Relaxed structures from a DFT study of these cases:
- a Si dangling bond (backed by one Ge, one O and one Si) with B in place of the Si near the interface of HfO2/SiO2 on Si0.75Ge0.25(001) strained to Si
- a Si dangling bond (backed by one Ge, one O and one Si) near the interface of HfO2/SiO2 on Si0.75Ge0.25(001) strained to Si

They can include metastable forms and reference structures, such as a clean host or a free molecule. Learned potentials proposed many of the starting structures, and made any amorphous part.

A periodic cell (BGe22H3Hf33O130Si99), relaxed in r2SCAN:
288
Lattice="10.8885 0 0 0 10.8885 0 1.0626 -0.3853 38.1647" pbc="T T T"
O 2.819 2.772 0.094
O 8.286 8.143 0.141
Si 4.028 3.866 0.239
Si 9.455 9.273 0.215
Si 1.571 1.755 0.34
Si 1.974 7.059 0.306
Si 4.041 9.396 0.298
Si 7.182 6.985 0.413
Si 7.48 1.806 0.5
Si 9.117 3.577 0.502
Si 0.217 8.136 1.516
Ge 2.797 0.062 1.56
Si 8.488 0.053 1.65
Si 5.651 2.773 1.624
Ge 5.561 8.182 1.642
Si 3.043 5.508 1.654
Ge 10.93 2.757 1.779
Ge 8.275 5.393 1.75
Si 4.265 1.378 2.957
Ge 1.528 4.215 3.016
Si 9.779 6.791 2.982
Si 1.49 9.524 2.986
Ge 6.991 9.616 2.985
Si 6.885 4.093 3.15
Si 4.306 6.81 3.125
Si 9.737 1.296 3.189
Si 5.582 0.042 4.392
Ge 2.9 2.737 4.377
Si 8.314 2.714 4.443
Si 2.88 8.201 4.386
Ge 8.371 8.161 4.367
Si 0.225 -0.045 4.486
Si 0.169 5.507 4.459
Si 5.617 5.473 4.53
Si 1.553 1.368 5.822
Si 6.944 1.37 5.772
Si 4.225 4.107 5.804
Si 9.696 4.093 5.803
Si 7.007 6.83 5.842
Si 1.535 6.858 5.777
Si 4.251 9.549 5.788
Si 9.709 9.52 5.793
Si 2.928 0.042 7.186
Ge 8.321 0.002 7.155
Ge 5.578 2.719 7.164
Si 11.058 2.726 7.182
Ge 2.87 5.481 7.182
Si 8.367 5.47 7.196
Si 5.62 8.191 7.185
Ge 11.036 8.152 7.195
Si 4.255 1.374 8.603
Si 9.698 1.361 8.554
Si 1.5 4.106 8.566
Ge 6.952 4.122 8.575
Si 4.279 6.819 8.569
Si 9.688 6.796 8.617
Si 6.972 9.534 8.578
Ge 1.532 9.574 8.575
Si 5.649 0.026 9.946
Si 2.903 2.794 9.915
Si 10.993 -0.001 9.956
Ge 8.321 2.696 9.972
Si 11.055 5.446 9.975
Si 5.576 5.465 9.986
Ge 2.922 8.17 9.981
Si 8.324 8.178 9.958
Si 1.514 1.409 11.165
Si 9.667 4.104 11.313
Si 6.949 6.83 11.309
Si 4.336 9.558 11.305
Si 6.958 1.337 11.41
Si 4.227 4.117 11.397
Si 1.521 6.803 11.358
Si 9.659 9.51 11.39
Ge 2.911 0.095 12.52
Ge 11.045 2.688 12.601
Ge 8.296 5.471 12.717
Si 11.046 8.134 12.742
Si 8.294 -0.041 12.803
Si 5.595 2.725 12.759
Si 2.883 5.521 12.775
Ge 5.647 8.191 12.767
Si 1.598 9.592 13.897
Si 4.211 1.349 14.079
Si 9.731 1.299 14.058
Ge 1.405 4.188 14.068
Si 6.904 4.1 14.153
Si 9.772 6.739 14.18
Si 4.193 6.918 14.201
Ge 7.012 9.508 14.369
B 10.555 4.988 14.885
Si 0.505 0.181 15.322
Si 2.566 2.532 15.259
Si 8.632 2.945 15.264
Si 3.226 8.781 15.366
Si 5.018 10.436 15.407
Si 5.794 5.765 15.462
O 9.757 4.144 15.59
Si 8.242 7.793 15.65
O 1.517 1.387 15.778
O 7.033 6.733 15.916
O 3.111 3.261 16.604
O 8.192 2.225 16.658
O 11.157 10.254 16.732
H 5.249 -0.023 16.817
O 2.448 8.657 16.84
O 5.076 5.421 16.886
O 8.874 8.074 17.146
Si 1.26 9.382 17.698
O 6.494 3.586 18.037
Si 2.621 3.375 18.139
O 10.123 5.93 18.078
Si 7.878 2.754 18.155
O 1.102 3.987 18.212
Si 5.318 4.669 18.286
Si 9.797 7.496 18.357
O 11.205 8.283 18.413
O 9.253 3.514 18.606
O 2.7 1.91 18.785
O 3.844 4.218 18.82
Si 10.542 4.518 18.775
O 1.964 10.28 18.845
O 7.478 1.545 19.129
O 5.956 5.595 19.454
Si 2.069 0.76 19.706
O 9.015 7.682 19.796
O 0.566 1.285 20.06
O 6.667 10.101 20.135
Si 7.534 0.575 20.411
O 10.73 4.765 20.353
O 9.125 0.269 20.603
Si 6.398 5.2 20.965
O 2.923 0.56 21.056
Si 10.387 1.042 21.221
O 7.845 4.545 21.228
Si 9.211 7.985 21.383
Hf 6.011 8.815 21.463
O 5.298 4.164 21.596
O 6.393 6.67 21.674
O 10.383 8.954 21.724
O 7.072 1.235 21.804
O 3.264 5.761 21.821
Hf 9.735 4.479 21.973
O 4.163 8.236 22.046
O 10.035 2.431 22.059
O 7.87 8.577 22.2
O 2.864 3.143 22.326
O 9.34 6.587 22.257
O 1.562 7.701 22.305
Si 3.9 4.368 22.351
O 11.029 0.282 22.504
Si 3.026 7.188 22.528
O 5.408 10.279 22.735
Hf 3.152 1.036 22.961
O 11.301 4.818 23.298
Hf 0.698 9.234 23.277
Hf 7.586 6.639 23.494
O 2.587 9.954 23.455
Hf 6.585 0.857 23.695
O 4.91 1.963 23.748
O 1.589 1.819 23.89
O 3.847 4.604 24.009
O 6.476 5.012 23.981
Hf 10.435 1.543 24.123
O 8.866 4.863 24.107
O 8.411 1.983 24.166
O 3.354 7.209 24.204
O 5.888 7.618 24.208
Hf 1.852 3.833 24.331
Hf 4.447 9.193 24.283
O 11.465 7.831 24.812
Hf 10.431 6.034 24.889
O 8.732 7.455 24.949
O 10.639 10.605 24.897
Hf 5.044 5.926 25.146
O 6.221 10.153 25.052
O 3.716 0.344 25.214
Hf 7.509 3.61 25.173
O 11.003 3.079 25.418
O 1.383 5.484 25.621
O 6.586 1.674 25.708
Hf 4.547 2.202 25.885
O 2.721 3.012 26.056
O 5.592 4.014 26.09
Hf 2.158 7.32 26.166
O 3.718 8.775 26.185
O 6.702 6.272 26.486
O 3.761 6.026 26.667
O 8.604 9.769 26.683
O 9.794 5.996 26.766
Hf 6.82 -0.245 26.918
Hf 8.3 7.586 26.945
Hf 10.523 10.42 26.949
O 1.458 0.776 27.009
O 1.281 9.119 27.027
O 7.998 3.757 27.067
Hf 3.021 10.474 27.061
O 9.925 1.454 27.191
Hf 0.94 2.716 27.315
O 4.693 0.886 27.512
O 6.494 8.817 27.719
Hf 6.511 4.914 28.053
O 1.943 6.902 28.228
O 9.974 7.944 28.181
O 7.267 1.131 28.353
O 10.391 3.912 28.362
Hf 8.877 2.494 28.538
O 2.242 3.788 28.477
O 4.906 3.663 28.61
Hf 3.377 5.47 28.651
O 8.025 6.169 28.708
Hf 9.957 5.853 28.91
O 5.223 6.386 29.007
O 2.771 9.719 29.024
O 10.62 10.333 29.034
Hf 0.834 8.51 29.138
Hf 5.597 1.877 29.367
O 0.921 1.866 29.508
Hf 5.76 8.327 29.549
O 7.298 3.466 29.564
O 5.407 10.484 29.823
O 3.726 1.506 30.055
O 11.068 6.936 30.274
O 9.276 1.878 30.434
Hf 2.353 2.968 30.359
O 2.9 5.112 30.538
O 7.375 8.2 30.527
Hf 10.896 0.488 30.745
Hf 3.602 10.36 30.68
O 9.533 4.665 30.895
O 4.397 8.468 31.049
O 0.918 9.36 31.047
O 5.846 2.504 31.401
Hf 7.925 3.242 31.555
O 1.943 0.855 31.761
O 1.049 3.687 31.812
Si 10.57 4.502 32.115
Si 7.704 8.4 32.097
O 3.496 3.38 32.229
O 7.065 4.925 32.231
Hf 11.157 7.868 32.304
O 9.876 0.088 32.436
O 2.384 7.212 32.421
O 9.165 7.838 32.361
O 7.456 9.948 32.468
Hf 2.507 5.183 32.617
Si 4.826 2.6 32.675
O 7.801 1.702 32.786
O 11.227 5.812 32.782
O 6.492 7.587 32.913
O 3.205 9.836 32.862
O 4.254 1.117 33.046
Si 8.402 0.241 33.08
O 4.713 5.941 33.095
Hf 4.045 7.95 33.123
Si 2.741 0.475 33.151
O 9.746 3.585 33.213
Si 6.363 5.934 33.245
O 5.427 3.321 34.011
O 11.181 8.719 34.097
O 1.912 0.778 34.466
O 2.429 5.184 34.579
O 8.251 0.058 34.704
O 7.169 5.832 34.661
Si 9.963 3.43 34.876
O 3.405 7.596 34.979
O 11.491 2.881 35.214
O 8.771 2.5 35.413
O 9.621 4.908 35.42
O 9.242 7.462 35.403
O 3.471 2.537 35.488
Si 5.098 2.793 35.537
Si 10.741 8.13 35.527
Si 1.938 1.958 35.59
Si 8.471 6.053 35.62
Si 2.425 6.435 35.603
Si 7.789 1.233 35.713
O 6.177 1.559 35.664
O 11.806 6.966 35.88
O 5.427 3.781 36.796
O 10.797 9.199 36.782
O 1.837 1.268 37.052
O 2.827 5.858 37.074
O 7.855 5.974 37.12
O 8.107 0.769 37.219
H 10.675 3.627 37.347
H 5.755 9.587 37.257
O 3.988 7.914 37.987

A periodic cell (BGe22H3Hf33O130Si99, charge +1, net moment 1 μB), relaxed in HSE06:
288
Lattice="10.8885 0 0 0 10.8885 0 1.0626 -0.3853 38.1647" pbc="T T T"
O 2.838 2.764 0.129
O 8.308 8.142 0.18
Si 9.477 9.268 0.233
Si 4.044 3.856 0.254
Si 1.996 7.068 0.312
Si 4.06 9.402 0.326
Si 1.59 1.748 0.355
Si 7.202 6.986 0.431
Si 7.493 1.805 0.52
Si 9.126 3.573 0.533
Si 0.241 8.136 1.54
Ge 2.816 0.064 1.594
Si 8.508 0.053 1.665
Si 5.669 2.773 1.651
Si 3.063 5.511 1.661
Ge 5.579 8.183 1.668
Ge 0.058 2.755 1.797
Ge 8.291 5.394 1.78
Si 4.286 1.381 2.988
Ge 1.547 4.221 3.029
Si 9.803 6.792 3.009
Si 1.507 9.524 3.017
Ge 7.011 9.621 3.007
Si 4.323 6.807 3.146
Si 9.754 1.295 3.21
Si 6.902 4.093 3.179
Si 5.605 0.046 4.422
Ge 2.918 2.746 4.398
Si 2.905 8.204 4.412
Ge 8.391 8.167 4.39
Si 0.244 -0.04 4.512
Si 8.337 2.718 4.468
Si 0.196 5.509 4.487
Si 5.636 5.479 4.556
Si 1.572 1.376 5.848
Si 6.969 1.374 5.801
Si 4.244 4.115 5.828
Si 9.723 4.095 5.832
Si 1.562 6.864 5.807
Si 9.728 9.527 5.819
Si 4.276 9.552 5.818
Si 7.027 6.838 5.869
Ge 8.347 0.008 7.19
Si 2.951 0.053 7.209
Ge 5.602 2.733 7.188
Si 11.082 2.727 7.221
Ge 2.901 5.49 7.218
Si 8.4 5.486 7.217
Si 5.646 8.2 7.223
Ge 11.059 8.163 7.221
Si 4.277 1.386 8.624
Si 9.723 1.359 8.603
Si 1.519 4.12 8.597
Ge 6.985 4.138 8.591
Si 4.311 6.828 8.616
Si 7.003 9.539 8.621
Ge 1.55 9.593 8.603
Si 9.714 6.812 8.651
Si 2.927 2.81 9.938
Si 5.676 0.044 9.968
Si 11.015 -0.006 10.019
Ge 8.344 2.718 10
Si 5.641 5.488 10.025
Si 11.075 5.461 10.009
Ge 2.926 8.181 10.008
Si 8.363 8.19 10.013
Si 1.536 1.433 11.194
Si 9.689 4.122 11.349
Si 4.358 9.569 11.304
Si 6.984 1.357 11.433
Si 4.279 4.125 11.396
Si 1.531 6.812 11.405
Si 7.026 6.831 11.384
Si 9.692 9.492 11.486
Ge 2.935 0.105 12.523
Ge 11.074 2.737 12.646
Si 8.335 0.017 12.842
Si 5.62 2.742 12.782
Ge 8.372 5.463 12.832
Si 2.955 5.553 12.759
Ge 5.677 8.22 12.765
Si 11.082 8.097 12.878
Si 1.626 9.623 13.924
Ge 1.483 4.221 14.032
Si 4.22 1.369 14.075
Si 9.763 1.37 14.115
Si 6.895 4.125 14.2
Si 4.22 6.96 14.191
Ge 6.972 9.603 14.346
Si 9.751 6.723 14.4
Si 0.526 0.203 15.345
Si 2.576 2.55 15.261
Si 8.574 2.95 15.342
Si 3.27 8.814 15.359
Si 5.013 10.491 15.429
Si 5.768 5.805 15.489
Si 8.135 7.905 15.618
O 1.521 1.42 15.789
O 9.568 4.182 15.97
O 6.986 6.798 15.957
B 9.925 5.451 16.094
O 3.127 3.245 16.617
O 8.082 2.11 16.657
O 11.204 10.242 16.743
H 5.271 0.014 16.838
O 2.523 8.662 16.841
O 5.021 5.45 16.894
O 8.832 8.151 17.113
O 10.082 5.821 17.584
Si 1.307 9.342 17.674
O 6.405 3.562 17.957
Si 7.748 2.688 18.128
Si 2.596 3.316 18.132
O 1.038 3.894 18.161
Si 9.798 7.5 18.212
O 11.262 8.131 18.25
Si 5.25 4.654 18.271
O 9.14 3.467 18.569
Si 10.464 4.397 18.656
O 2.659 1.849 18.763
O 3.78 4.199 18.822
O 1.93 10.199 18.887
O 7.326 1.539 19.14
O 5.933 5.54 19.434
Si 2.044 0.706 19.712
O 9.115 7.507 19.68
O 11.433 1.233 20.044
O 10.57 4.934 20.142
O 6.615 10.065 20.097
Si 7.475 0.534 20.388
O 9.081 0.277 20.481
Si 6.368 5.177 20.953
O 2.904 0.541 21.052
Si 10.321 1.024 21.172
O 7.822 4.55 21.223
Si 9.254 7.93 21.278
Hf 5.982 8.792 21.45
O 5.281 4.141 21.584
O 6.351 6.652 21.635
O 10.42 8.914 21.575
O 7.072 1.167 21.801
O 3.254 5.746 21.802
O 10.013 2.45 21.95
Hf 9.737 4.488 21.898
O 4.129 8.226 21.974
O 7.898 8.523 22.048
O 9.366 6.571 22.197
O 2.862 3.134 22.323
Si 3.891 4.361 22.347
O 1.546 7.673 22.284
O 10.877 0.249 22.479
Si 3.015 7.18 22.497
O 5.401 10.251 22.73
Hf 3.14 1.023 22.962
O 11.286 4.785 23.224
Hf 0.67 9.216 23.219
Hf 7.587 6.625 23.428
O 2.549 9.939 23.419
Hf 6.572 0.838 23.696
O 4.899 1.945 23.731
O 1.542 1.801 23.812
O 3.838 4.607 23.992
O 8.864 4.85 24.017
O 6.478 5.021 23.961
Hf 10.409 1.53 24.103
O 8.394 1.981 24.126
O 5.888 7.622 24.14
O 3.356 7.218 24.167
Hf 1.834 3.816 24.3
Hf 4.427 9.188 24.271
Hf 10.416 6.025 24.838
O 11.441 7.829 24.764
O 8.713 7.428 24.893
O 10.635 10.611 24.881
Hf 7.498 3.609 25.145
Hf 5.045 5.93 25.125
O 6.197 10.152 25.054
O 3.691 0.332 25.175
O 11.002 3.07 25.386
O 1.372 5.486 25.547
O 6.582 1.68 25.677
Hf 4.542 2.194 25.862
O 2.706 2.99 26.006
O 5.583 4.012 26.054
Hf 2.14 7.312 26.138
O 3.699 8.768 26.159
O 6.687 6.274 26.462
O 3.742 6.028 26.633
O 9.789 5.997 26.715
O 8.598 9.761 26.654
Hf 6.812 -0.255 26.919
Hf 8.3 7.576 26.91
Hf 10.517 10.421 26.934
O 1.452 0.768 26.996
O 7.985 3.756 27.037
O 1.273 9.113 27.002
Hf 3.008 10.463 27.049
O 9.925 1.456 27.178
Hf 0.932 2.705 27.301
O 4.689 0.873 27.473
O 6.508 8.81 27.713
Hf 6.51 4.915 28.033
O 9.975 7.929 28.144
O 1.922 6.885 28.189
O 7.257 1.139 28.33
O 10.385 3.915 28.332
O 2.249 3.771 28.448
Hf 8.87 2.498 28.524
O 4.915 3.66 28.586
Hf 3.37 5.464 28.626
O 8.03 6.173 28.667
Hf 9.963 5.86 28.879
O 5.214 6.385 28.979
O 2.767 9.71 29.005
O 10.62 10.322 29.011
Hf 0.829 8.508 29.118
Hf 5.597 1.879 29.359
O 0.919 1.868 29.498
O 7.301 3.472 29.55
Hf 5.768 8.324 29.545
O 5.399 10.477 29.786
O 3.729 1.505 30.038
O 11.059 6.939 30.248
Hf 2.354 2.969 30.348
O 9.267 1.867 30.405
O 2.888 5.102 30.507
O 7.376 8.208 30.532
Hf 10.892 0.483 30.729
Hf 3.602 10.359 30.664
O 9.55 4.642 30.901
O 4.409 8.479 31.041
O 0.91 9.356 31.025
O 5.858 2.497 31.393
Hf 7.934 3.244 31.549
O 1.946 0.849 31.747
O 1.071 3.685 31.812
Si 10.59 4.494 32.119
Si 7.719 8.408 32.097
O 3.521 3.394 32.2
O 7.08 4.92 32.249
O 9.181 7.849 32.347
Hf 11.167 7.869 32.301
O 9.886 0.096 32.423
O 2.406 7.215 32.411
O 7.475 9.953 32.476
Hf 2.526 5.189 32.609
Si 4.834 2.602 32.667
O 7.827 1.709 32.778
O 11.251 5.814 32.755
O 3.216 9.843 32.842
O 6.517 7.59 32.916
O 4.251 1.125 33.027
Si 8.42 0.249 33.081
Si 2.745 0.477 33.139
O 4.739 5.956 33.096
Hf 4.062 7.956 33.121
O 9.786 3.589 33.233
Si 6.388 5.941 33.255
O 5.424 3.308 34.013
O 11.185 8.705 34.099
O 1.927 0.785 34.459
O 2.449 5.204 34.569
O 8.274 0.069 34.704
O 7.19 5.844 34.672
Si 9.992 3.429 34.894
O 3.425 7.609 34.973
O 11.515 2.878 35.246
O 8.805 2.495 35.422
O 9.632 4.901 35.44
O 9.266 7.455 35.422
O 3.491 2.52 35.504
Si 5.114 2.779 35.543
Si 10.761 8.126 35.537
Si 1.959 1.945 35.603
Si 8.489 6.052 35.637
Si 2.451 6.447 35.6
Si 7.816 1.237 35.721
O 6.206 1.56 35.661
O 11.834 6.972 35.883
O 5.441 3.755 36.812
O 10.816 9.184 36.801
O 1.869 1.249 37.063
O 2.856 5.882 37.074
O 7.876 5.981 37.138
O 8.12 0.786 37.233
H 5.778 9.599 37.292
H 10.677 3.625 37.378
O 4.003 7.93 38.014

A periodic cell (BGe22H3Hf33O130Si99), relaxed in HSE06:
288
Lattice="10.8885 0 0 0 10.8885 0 1.0626 -0.3853 38.1647" pbc="T T T"
O 2.826 2.754 0.112
Si 4.032 3.845 0.246
O 8.293 8.133 0.159
Si 9.464 9.257 0.222
Si 1.581 1.736 0.346
Si 1.982 7.054 0.305
Si 4.046 9.387 0.302
Si 7.188 6.977 0.418
Si 7.481 1.79 0.512
Si 9.114 3.555 0.516
Si 0.226 8.123 1.52
Ge 2.805 0.048 1.57
Si 5.655 2.759 1.633
Si 3.048 5.497 1.649
Ge 5.564 8.17 1.646
Si 8.494 0.037 1.651
Ge 10.933 2.74 1.781
Ge 8.278 5.38 1.754
Si 4.272 1.365 2.963
Ge 1.532 4.205 3.011
Si 9.788 6.777 2.98
Si 1.494 9.509 2.99
Ge 6.995 9.604 2.986
Si 4.31 6.793 3.125
Si 9.741 1.279 3.191
Si 6.889 4.081 3.153
Si 5.587 0.029 4.392
Ge 2.904 2.727 4.372
Si 8.32 2.701 4.438
Ge 8.377 8.146 4.361
Si 2.887 8.187 4.383
Si 0.173 5.494 4.456
Si 5.622 5.46 4.53
Si 0.231 10.829 4.486
Si 1.558 1.356 5.817
Si 6.95 1.358 5.765
Si 4.229 4.095 5.799
Si 9.701 4.08 5.797
Si 1.54 6.845 5.769
Si 7.013 6.817 5.837
Si 4.257 9.536 5.784
Si 9.714 9.506 5.788
Ge 8.327 -0.01 7.145
Si 2.935 0.031 7.177
Ge 5.584 2.707 7.156
Si 11.064 2.714 7.174
Ge 2.875 5.47 7.174
Si 8.374 5.457 7.187
Ge 11.042 8.139 7.187
Si 5.627 8.18 7.177
Si 9.706 1.349 8.542
Si 4.261 1.361 8.594
Si 1.505 4.094 8.556
Ge 6.958 4.11 8.565
Si 4.286 6.807 8.557
Si 9.694 6.782 8.607
Si 6.979 9.523 8.568
Ge 1.539 9.563 8.564
Si 5.658 0.014 9.933
Si 10.999 -0.013 9.942
Si 2.91 2.784 9.901
Si 8.331 8.167 9.942
Ge 8.328 2.683 9.959
Si 11.063 5.434 9.962
Si 5.581 5.455 9.971
Ge 2.931 8.16 9.968
Si 1.521 1.398 11.144
Si 9.675 4.093 11.295
Si 1.529 6.792 11.342
Si 6.954 6.821 11.287
Si 4.347 9.548 11.291
Si 6.963 1.325 11.397
Si 4.234 4.106 11.38
Si 9.666 9.499 11.373
Ge 2.92 0.088 12.5
Ge 11.052 2.676 12.579
Si 5.602 2.715 12.741
Ge 8.303 5.464 12.691
Si 11.054 8.124 12.721
Si 8.303 -0.053 12.784
Si 2.896 5.516 12.755
Ge 5.658 8.18 12.75
Si 1.608 9.579 13.873
Si 9.739 1.287 14.037
Ge 1.415 4.18 14.037
Si 4.219 1.341 14.06
Si 6.913 4.094 14.126
Si 9.776 6.729 14.153
Si 4.206 6.908 14.185
Ge 7.024 9.495 14.348
B 10.561 4.977 14.849
Si 2.571 2.526 15.235
Si 8.639 2.937 15.234
Si 0.518 0.171 15.294
Si 3.24 8.774 15.338
Si 5.811 5.755 15.443
Si 5.029 10.426 15.377
O 9.763 4.136 15.548
Si 8.254 7.782 15.632
O 1.522 1.38 15.737
O 7.045 6.726 15.89
O 8.198 2.229 16.632
O 3.102 3.252 16.584
O 11.18 10.249 16.705
H 5.262 -0.039 16.787
O 2.471 8.661 16.815
O 5.104 5.399 16.867
O 8.89 8.06 17.125
Si 1.281 9.38 17.671
O 6.502 3.564 18.035
Si 7.893 2.744 18.133
Si 2.622 3.372 18.119
O 10.139 5.929 18.075
O 1.111 3.993 18.203
Si 5.331 4.651 18.269
Si 9.817 7.495 18.338
O 11.226 8.278 18.378
O 9.261 3.515 18.575
O 2.688 1.909 18.767
O 3.854 4.205 18.791
Si 10.549 4.515 18.763
O 1.977 10.276 18.823
O 7.513 1.53 19.105
O 5.961 5.574 19.442
Si 2.069 0.754 19.686
O 9.047 7.695 19.78
O 0.564 1.258 20.046
O 6.671 10.1 20.117
O 10.721 4.744 20.341
Si 7.539 0.571 20.395
O 9.125 0.26 20.612
O 2.925 0.569 21.035
Si 6.394 5.193 20.957
Si 10.392 1.031 21.214
O 7.837 4.543 21.236
Si 9.219 7.977 21.37
Hf 6.014 8.807 21.437
O 5.29 4.168 21.592
O 6.384 6.663 21.659
O 10.378 8.942 21.75
O 7.064 1.233 21.78
O 3.263 5.767 21.825
O 10.044 2.421 22.049
Hf 9.732 4.471 21.965
O 4.173 8.236 22.04
O 9.337 6.575 22.235
O 7.868 8.556 22.172
O 2.864 3.154 22.328
O 1.576 7.713 22.301
Si 3.899 4.376 22.351
O 11.039 0.279 22.496
Si 3.035 7.196 22.526
O 5.44 10.257 22.727
Hf 3.141 1.042 22.941
O 11.288 4.809 23.298
Hf 0.71 9.237 23.278
O 2.605 9.961 23.442
Hf 7.585 6.634 23.477
Hf 6.588 0.857 23.674
O 4.9 1.94 23.73
O 1.588 1.828 23.873
O 3.85 4.607 24.005
O 6.479 5.013 23.984
Hf 10.442 1.548 24.109
O 8.864 4.864 24.096
O 8.413 1.985 24.154
O 3.362 7.216 24.199
O 5.893 7.609 24.207
Hf 1.852 3.837 24.331
Hf 4.459 9.195 24.277
O 11.469 7.832 24.809
Hf 10.43 6.036 24.879
O 8.732 7.44 24.937
O 10.649 10.617 24.892
O 6.225 10.163 25.047
Hf 5.051 5.922 25.149
O 3.715 0.34 25.221
Hf 7.508 3.611 25.172
O 11.011 3.071 25.415
O 1.382 5.489 25.606
O 6.583 1.683 25.68
Hf 4.546 2.191 25.865
O 2.721 3.01 26.045
O 5.593 4.012 26.089
Hf 2.163 7.32 26.163
O 3.716 8.778 26.175
O 6.704 6.27 26.49
O 3.759 6.029 26.664
O 8.617 9.765 26.676
O 9.795 5.998 26.758
Hf 6.834 -0.244 26.909
Hf 8.309 7.579 26.938
Hf 10.535 10.428 26.944
O 1.465 0.774 27.015
O 1.288 9.12 27.027
O 7.992 3.753 27.068
Hf 3.027 10.471 27.065
O 9.936 1.456 27.198
Hf 0.943 2.711 27.314
O 4.701 0.896 27.502
O 6.51 8.826 27.719
Hf 6.517 4.916 28.055
O 1.947 6.899 28.22
O 9.982 7.931 28.176
O 7.266 1.138 28.338
O 10.393 3.912 28.357
Hf 8.879 2.496 28.538
O 2.248 3.782 28.474
O 4.915 3.677 28.625
Hf 3.383 5.467 28.648
O 8.034 6.17 28.702
Hf 9.965 5.856 28.901
O 5.222 6.396 29.002
O 2.78 9.714 29.028
O 10.629 10.325 29.025
Hf 0.838 8.507 29.133
Hf 5.601 1.878 29.361
O 0.925 1.866 29.517
Hf 5.771 8.334 29.548
O 7.303 3.461 29.567
O 5.409 10.485 29.809
O 3.734 1.506 30.053
O 11.071 6.933 30.268
O 9.271 1.864 30.425
Hf 2.36 2.968 30.358
O 2.897 5.103 30.53
O 7.381 8.211 30.532
Hf 10.897 0.48 30.739
Hf 3.613 10.364 30.68
O 9.548 4.64 30.914
O 0.908 9.352 31.041
O 4.418 8.481 31.055
O 5.859 2.489 31.405
Hf 7.934 3.233 31.557
O 1.951 0.84 31.758
O 1.069 3.681 31.822
Si 10.588 4.487 32.128
Si 7.719 8.401 32.097
O 3.517 3.384 32.216
O 7.077 4.914 32.245
Hf 11.166 7.859 32.301
O 9.885 0.089 32.434
O 2.403 7.209 32.419
O 9.177 7.839 32.352
O 7.473 9.945 32.48
Hf 2.522 5.182 32.614
Si 4.833 2.593 32.673
O 7.823 1.698 32.791
O 11.247 5.805 32.771
O 6.515 7.582 32.913
O 3.218 9.834 32.859
O 4.252 1.114 33.037
Si 8.418 0.239 33.085
Si 2.746 0.468 33.148
O 4.737 5.948 33.098
Hf 4.06 7.947 33.122
O 9.78 3.577 33.237
Si 6.384 5.934 33.249
O 5.425 3.302 34.016
O 11.184 8.702 34.099
O 1.919 0.774 34.462
O 2.448 5.191 34.574
O 8.269 0.055 34.707
O 7.188 5.834 34.664
Si 9.985 3.418 34.897
O 3.426 7.597 34.977
O 11.51 2.87 35.242
O 8.798 2.483 35.425
O 9.627 4.891 35.441
O 9.264 7.443 35.412
O 3.485 2.511 35.498
Si 5.108 2.771 35.541
Si 10.758 8.118 35.532
Si 1.953 1.938 35.6
Si 8.485 6.043 35.629
Si 2.448 6.437 35.599
Si 7.808 1.224 35.718
O 6.197 1.549 35.659
O 11.831 6.966 35.88
O 5.435 3.75 36.806
O 10.808 9.178 36.792
O 1.858 1.238 37.055
O 2.845 5.861 37.07
O 7.861 5.973 37.124
O 8.109 0.765 37.227
H 5.757 9.58 37.262
H 10.666 3.599 37.358
O 3.987 7.914 37.996
